Relaxed point defects in Sr3Ti2O7 (I4/mmm)

Each is one defect in a periodic cell, named by the atoms that it adds and removes. Nearby atoms may have rearranged, and its site needn't be the most stable one. Unless it was free, the lattice is the bulk crystal's, which may come from another functional.

One O vacancy (O62Sr27Ti18, net moment 2 μB), relaxed in HSE06:
107
Lattice="11.678 0 0 0 11.678 0 -5.839 -5.839 10.1422" pbc="T T T"
Sr 0 0 0
Sr 3.893 0 0
Sr 7.785 0 0
O 1.942 1.942 0
O 5.839 1.872 0
O 9.736 1.942 0
Sr 3.817 3.817 0
Sr 7.861 3.817 0
Sr 0 3.893 0
O 1.872 5.839 0
O 9.806 5.839 0
Sr 0 7.785 0
Sr 3.817 7.861 0
Sr 7.861 7.861 0
O 1.942 9.736 0
O 9.736 9.736 0
O 5.839 9.806 0
O 5.839 3.958 1.8
O 3.958 5.839 1.8
O 7.72 5.839 1.8
O 5.839 7.72 1.8
O 3.895 1.949 1.948
O 7.783 1.949 1.948
O 1.949 3.895 1.948
O 9.729 3.895 1.948
O 1.949 7.783 1.948
O 9.729 7.783 1.948
O 3.895 9.729 1.948
O 7.783 9.729 1.948
O 1.945 0 1.962
O 5.839 0 2.02
O 9.733 0 1.962
O 0 1.945 1.962
Ti 1.941 1.941 1.979
Ti 5.839 1.942 1.97
Ti 9.737 1.941 1.979
O 0 5.839 2.02
Ti 1.942 5.839 1.97
Ti 9.736 5.839 1.97
O 0 9.733 1.962
Ti 1.941 9.737 1.979
Ti 5.839 9.736 1.97
Ti 9.737 9.737 1.979
Ti 5.839 5.839 2.186
Sr 0 0 3.691
Sr 3.867 0 3.73
Sr 7.811 0 3.73
Sr 3.845 3.845 3.731
Sr 7.833 3.845 3.731
Sr 0 3.867 3.73
Sr 0 7.811 3.73
Sr 3.845 7.833 3.731
Sr 7.833 7.833 3.731
O -1.958 -1.958 3.931
O 1.958 -1.958 3.931
O 5.839 -2.041 3.909
O -1.958 1.958 3.931
O 1.958 1.958 3.931
O 5.839 2.041 3.909
O -2.041 5.839 3.909
O 2.041 5.839 3.909
O 5.839 5.839 3.972
O 0 0 6.17
O 3.798 0 6.233
O 7.88 0 6.233
O 0 3.798 6.233
O 3.881 3.881 6.211
O 7.797 3.881 6.211
O 3.881 7.797 6.211
O 7.797 7.797 6.211
O 0 7.88 6.233
Sr -1.994 -1.994 6.411
Sr 1.994 -1.994 6.411
Sr 5.839 -1.972 6.413
Sr -1.994 1.994 6.411
Sr 1.994 1.994 6.411
Sr 5.839 1.972 6.413
Sr -1.972 5.839 6.413
Sr 1.972 5.839 6.413
Sr 5.839 5.839 6.452
Ti 0 0 7.957
O 5.839 0 8.123
O 0 5.839 8.123
Ti -3.898 -3.898 8.163
O -1.944 -3.89 8.195
Ti 0 -3.897 8.172
O 1.944 -3.89 8.195
Ti 3.898 -3.898 8.163
O 5.839 -3.894 8.18
O -3.89 -1.944 8.195
O 3.89 -1.944 8.195
Ti -3.897 0 8.172
Ti 3.897 0 8.172
O -3.89 1.944 8.195
O 3.89 1.944 8.195
Ti -3.898 3.898 8.163
O -1.944 3.89 8.195
Ti 0 3.897 8.172
O 1.944 3.89 8.195
Ti 3.898 3.898 8.163
O 5.839 3.894 8.18
O -3.894 5.839 8.18
O 3.894 5.839 8.18
O 0 -1.881 8.342
O -1.881 0 8.342
O 1.881 0 8.342
O 0 1.881 8.342

One interstitial Cu atom (CuO63Sr27Ti18, charge +1), relaxed in r2SCAN:
109
Lattice="11.7077 0 0 0 11.7077 0 5.8539 5.8539 10.171" pbc="T T T"
Sr 7.806 0.02 0.003
Sr 11.696 0.022 0.002
O 9.749 1.956 0.034
Sr 7.809 3.874 0.002
Sr 11.697 3.874 0
O 9.752 5.788 0.031
Sr 0.017 7.801 0.007
Sr 7.78 7.799 0.004
O 9.75 9.818 0.031
O 9.748 7.804 1.838
O 1.92 3.89 1.947
O 5.871 3.89 1.946
Ti 1.972 5.812 1.912
O 3.897 5.769 1.88
Ti 5.827 5.81 1.912
Ti 9.753 5.868 1.931
O 2.059 7.8 1.903
O 5.735 7.801 1.904
Ti 9.754 9.73 1.929
Ti 1.971 9.783 1.915
O 3.896 9.832 1.881
Ti 5.828 9.782 1.915
O 1.916 11.71 1.95
O 5.873 11.71 1.949
Ti 1.945 1.943 1.998
O 3.896 1.944 1.974
Ti 5.85 1.943 1.998
O 7.803 1.949 1.955
Ti 9.752 1.943 2.013
O 11.697 1.949 1.954
O 9.75 3.927 2.034
O 7.786 5.894 2.004
O 11.716 5.893 2.006
O 7.786 9.708 2.003
O 11.714 9.707 2.007
O 9.749 11.684 2.021
Sr 7.785 3.916 3.749
Sr 11.717 3.914 3.748
Sr 3.896 7.798 3.724
Sr 7.792 11.682 3.749
Sr 11.711 11.683 3.749
Sr 3.899 3.913 3.755
Sr 7.279 7.791 3.797
Sr 12.224 7.791 3.799
Sr 3.897 11.684 3.754
O 5.755 5.838 3.938
O 13.747 5.838 3.94
O 5.759 9.758 3.937
O 13.743 9.757 3.938
O 5.861 13.655 3.94
O 13.639 13.656 3.94
O 9.751 5.938 4.008
O 9.749 9.698 4.01
O 9.752 13.654 3.957
Cu 9.746 7.82 4.093
O 7.804 3.897 6.24
O 11.699 3.901 6.238
O 3.895 7.8 6.248
O 7.659 7.799 6.248
O 11.843 7.8 6.248
O 7.802 11.706 6.24
O 11.702 11.702 6.238
O 3.899 3.863 6.253
O 3.898 11.742 6.252
Sr 5.825 5.842 6.438
Sr 13.681 5.839 6.439
Sr 5.826 9.759 6.44
Sr 13.68 9.761 6.437
Sr 5.85 13.657 6.418
Sr 9.753 13.657 6.422
Sr 13.655 13.658 6.416
Sr 9.751 5.847 6.458
Sr 9.751 9.764 6.462
O 9.752 7.804 8.146
O 7.799 5.848 8.219
O 11.707 5.848 8.218
O 15.606 5.848 8.217
Ti 7.785 7.805 8.183
Ti 11.722 7.804 8.183
Ti 15.607 7.803 8.196
O 7.798 9.756 8.219
O 11.708 9.756 8.218
O 15.605 9.758 8.214
O 5.845 11.71 8.22
Ti 7.798 11.706 8.168
O 9.753 11.709 8.239
Ti 11.71 11.705 8.167
O 13.661 11.71 8.22
Ti 15.607 11.711 8.175
O 7.799 13.655 8.225
O 11.707 13.656 8.222
O 5.845 15.603 8.22
Ti 7.798 15.612 8.169
O 9.753 15.603 8.241
Ti 11.709 15.611 8.17
O 13.661 15.603 8.22
Ti 15.607 15.603 8.176
O 5.836 7.801 8.275
O 13.666 7.801 8.274
O 15.608 13.657 8.289
Sr 9.752 5.888 10.149
Sr 9.754 9.712 10.146
Sr 9.753 13.655 10.144
O 7.83 7.8 10.167
O 11.671 7.8 10.168
O 7.764 11.69 10.17
O 11.739 11.691 10.168
O 7.762 15.62 10.17
O 11.737 15.619 10.168

One interstitial Cu atom (CuO63Sr27Ti18, charge +3), relaxed in r2SCAN:
109
Lattice="11.7077 0 0 0 11.7077 0 5.8539 5.8539 10.171" pbc="T T T"
O 9.755 7.802 1.814
O 7.811 1.949 1.937
O 11.702 1.948 1.937
O 9.757 3.922 1.91
O 7.804 5.861 1.944
O 11.711 5.862 1.944
O 7.802 9.743 1.943
O 11.71 9.743 1.945
O 9.756 11.683 1.91
Ti 1.959 1.948 1.973
O 3.902 1.949 1.964
Ti 5.848 1.949 1.974
Ti 9.758 1.948 1.955
O 1.943 3.894 1.956
O 5.862 3.894 1.958
Ti 1.978 5.82 2.025
O 3.904 5.808 2.011
Ti 5.832 5.82 2.023
O 2.012 7.804 1.981
O 5.794 7.804 1.978
Ti 1.98 9.785 2.029
O 3.902 9.799 2.014
Ti 5.834 9.786 2.026
O 1.942 11.712 1.959
O 5.861 11.713 1.957
Ti 9.759 5.78 2.065
Ti 9.762 9.824 2.065
Sr 7.757 7.805 3.739
Sr 11.761 7.802 3.741
Sr 3.904 3.862 3.757
Sr 7.767 3.862 3.753
Sr 11.749 3.862 3.751
Sr 3.905 7.801 3.766
Sr 3.904 11.747 3.758
Sr 7.766 11.743 3.752
Sr 11.749 11.745 3.752
O 5.869 5.838 3.948
O 13.647 5.837 3.948
O 9.757 5.935 3.916
O 9.758 9.67 3.918
O 5.866 9.769 3.949
O 5.87 13.659 3.939
O 9.756 13.656 3.897
O 13.644 13.659 3.939
O 13.645 9.77 3.951
O 3.901 3.819 6.246
O 7.791 3.915 6.215
O 11.721 3.918 6.213
O 7.788 7.802 6.224
O 11.724 7.803 6.225
O 7.793 11.691 6.213
O 11.72 11.689 6.211
O 3.902 11.79 6.244
O 3.906 7.803 6.265
Sr 5.893 5.889 6.411
Sr 9.756 5.895 6.407
Sr 13.619 5.894 6.41
Sr 5.896 9.718 6.41
Sr 9.756 9.711 6.405
Sr 13.621 9.715 6.411
Sr 5.903 13.658 6.423
Sr 9.755 13.66 6.395
Sr 13.607 13.658 6.421
Ti 15.609 11.636 8.095
Ti 7.829 11.675 8.135
O 9.756 11.662 8.147
Ti 11.683 11.675 8.133
Ti 7.827 15.642 8.139
Ti 11.681 15.642 8.137
Ti 15.608 15.681 8.097
O 7.798 5.859 8.206
O 11.717 5.859 8.206
O 5.849 7.804 8.225
Ti 7.813 7.805 8.19
O 9.758 7.804 8.201
Ti 11.702 7.805 8.191
O 13.667 7.804 8.226
Ti 15.611 7.804 8.207
O 7.798 9.748 8.206
O 11.717 9.748 8.204
O 5.855 11.717 8.218
O 13.656 11.717 8.216
O 7.866 13.656 8.183
O 11.647 13.657 8.181
O 5.856 15.598 8.219
O 13.656 15.599 8.217
O 9.756 15.653 8.151
O 15.612 5.831 8.253
O 15.612 9.777 8.251
O 15.611 13.657 8.346
O 7.81 7.802 10.168
O 11.704 7.805 10.167
O 15.611 7.804 10.167
Sr 5.917 9.757 10.167
Sr 9.757 9.769 10.167
Sr 13.598 9.758 10.167
O 7.877 11.694 10.166
O 11.637 11.694 10.165
O 15.609 11.84 10.166
Sr 6.419 13.658 10.167
Sr 9.757 13.657 10.167
Sr 13.095 13.658 10.166
Cu 15.611 13.655 10.165
O 15.611 15.47 10.166
O 7.877 15.621 10.168
O 11.635 15.621 10.166
Sr 9.757 17.547 10.166
Sr 5.917 17.557 10.166
Sr 13.597 17.557 10.167

One interstitial Cu atom (CuO63Sr27Ti18, charge +2, atomic moments summing to 0.9 μB), relaxed in r2SCAN:
109
Lattice="11.7077 0 0 0 11.7077 0 5.8539 5.8539 10.171" pbc="T T T"
O 7.809 1.949 1.944
O 11.703 1.949 1.944
O 9.755 3.912 1.933
O 7.797 5.862 1.942
O 11.716 5.861 1.943
O 9.756 7.803 1.918
O 7.796 9.743 1.942
O 11.715 9.744 1.944
O 9.755 11.693 1.934
Ti 1.954 1.948 1.974
O 3.902 1.949 1.957
Ti 5.852 1.948 1.974
Ti 9.757 1.948 1.963
O 1.943 3.895 1.957
O 5.861 3.895 1.956
Ti 1.974 5.82 2.025
O 3.903 5.81 2.008
Ti 5.835 5.819 2.023
Ti 9.758 5.8 2.041
O 2.01 7.804 1.977
O 5.794 7.804 1.975
Ti 1.975 9.785 2.029
O 3.902 9.797 2.011
Ti 5.835 9.786 2.025
Ti 9.759 9.803 2.042
O 1.942 11.711 1.958
O 5.86 11.712 1.957
Sr 7.781 7.804 3.733
Sr 11.737 7.802 3.734
Sr 7.782 11.731 3.75
Sr 3.906 3.865 3.759
Sr 7.784 3.874 3.75
Sr 11.729 3.869 3.751
Sr 3.902 7.8 3.762
Sr 3.904 11.745 3.76
Sr 11.73 11.737 3.75
O 5.868 5.842 3.947
O 13.646 5.838 3.948
O 9.758 5.879 3.924
O 9.758 9.727 3.924
O 5.865 9.765 3.948
O 13.645 9.767 3.95
O 5.86 13.658 3.94
O 9.754 13.656 3.912
O 13.655 13.659 3.94
O 3.901 3.872 6.239
O 7.792 3.911 6.215
O 11.722 3.915 6.214
O 3.907 7.804 6.249
O 7.798 7.802 6.223
O 11.714 7.803 6.223
O 3.902 11.735 6.238
O 7.794 11.696 6.213
O 11.721 11.692 6.212
Sr 5.875 5.878 6.412
Sr 9.756 5.891 6.404
Sr 13.639 5.884 6.411
Sr 5.879 9.73 6.412
Sr 9.756 9.714 6.402
Sr 13.64 9.725 6.412
Sr 5.88 13.658 6.429
Sr 9.758 13.66 6.399
Sr 13.63 13.658 6.429
Ti 7.826 11.675 8.135
O 9.757 11.663 8.149
Ti 11.686 11.675 8.133
Ti 15.61 11.657 8.121
Ti 7.825 15.642 8.139
Ti 11.685 15.642 8.136
Ti 15.609 15.66 8.122
O 15.612 5.84 8.23
O 7.799 5.858 8.206
O 11.717 5.858 8.205
O 5.851 7.804 8.218
Ti 7.809 7.805 8.19
O 9.758 7.804 8.207
Ti 11.707 7.805 8.19
O 13.665 7.805 8.219
Ti 15.612 7.805 8.199
O 7.799 9.749 8.206
O 11.718 9.749 8.204
O 15.613 9.767 8.228
O 5.863 11.718 8.22
O 13.651 11.717 8.218
O 7.865 13.657 8.186
O 11.649 13.657 8.185
O 15.611 13.658 8.248
O 5.863 15.599 8.22
O 13.651 15.6 8.219
O 9.756 15.652 8.153
O 7.806 7.802 10.167
O 11.708 7.804 10.167
O 15.611 7.804 10.167
Sr 5.885 9.769 10.167
Sr 9.758 9.765 10.166
Sr 13.629 9.77 10.167
O 7.877 11.697 10.166
O 11.637 11.698 10.165
O 15.609 11.752 10.167
Sr 6.401 13.657 10.166
Sr 9.757 13.658 10.166
Sr 13.113 13.658 10.166
Cu 15.611 13.656 10.169
O 7.876 15.617 10.168
O 11.636 15.618 10.166
O 15.611 15.56 10.167
Sr 5.886 17.544 10.166
Sr 9.757 17.549 10.167
Sr 13.63 17.545 10.166
